Relaxed crystal structures

Hf2N2S (P-3m1), relaxed in r2SCANh:
{"group": "P-3m1", "cell": {"a": 3.576, "c": 6.412}, "sites": [["Hf", "2d", "1/3", "2/3", 0.2968], ["N", "2d", "1/3", "2/3", 0.634], ["S", "1a", 0, 0, 0]]}

Hf3WN6 (Ia-3), relaxed in r2SCANh:
{"group": "Ia-3", "cell": {"a": 9.905}, "sites": [["W", "8b", 0.25, 0.25, 0.25], ["Hf", "24d", 0.458, 0, 0.25], ["N", "48e", 0.3855, 0.1651, 0.3793]]}

Hf3MoN6 (Ia-3), relaxed in r2SCANh:
{"group": "Ia-3", "cell": {"a": 9.896}, "sites": [["Mo", "8b", 0.25, 0.25, 0.25], ["Hf", "24d", 0.4577, 0, 0.25], ["N", "48e", 0.386, 0.165, 0.3793]]}

HfTaN3 (Pnma), relaxed in r2SCANh:
{"group": "Pnma", "cell": {"a": 8.256, "b": 3.084, "c": 8.192}, "sites": [["Hf", "4c", 0.19, 0.25, -0.0009], ["Ta", "4c", 0.5132, 0.25, 0.8166], ["N", "4c", 0.2394, 0.75, 0.1966], ["N", "4c", 0.1109, 0.25, 0.4405], ["N", "4c", 0.0409, 0.75, 0.8658]]}

HfTaN3 (R-3), relaxed in r2SCANh:
{"group": "R-3", "cell": {"a": 5.352, "c": 14.493}, "sites": [["Hf", "6c", 0, 0, 0.3578], ["Ta", "6c", 0, 0, 0.1423], ["N", "18f", 0.3124, 0.0185, 0.2488]]}

BaHfSe3 (P63cm), relaxed in r2SCANh:
{"group": "P6_3cm", "cell": {"a": 12.373, "c": 6.564}, "sites": [["Ba", "6c", 0.6645, 0, 0.33], ["Hf", "2a", 0, 0, -0.0422], ["Hf", "4b", "1/3", "2/3", 0.1777], ["Se", "6c", 0.17, 0, 0.2167], ["Se", "12d", 0.5075, 0.6752, 0.4211]]}
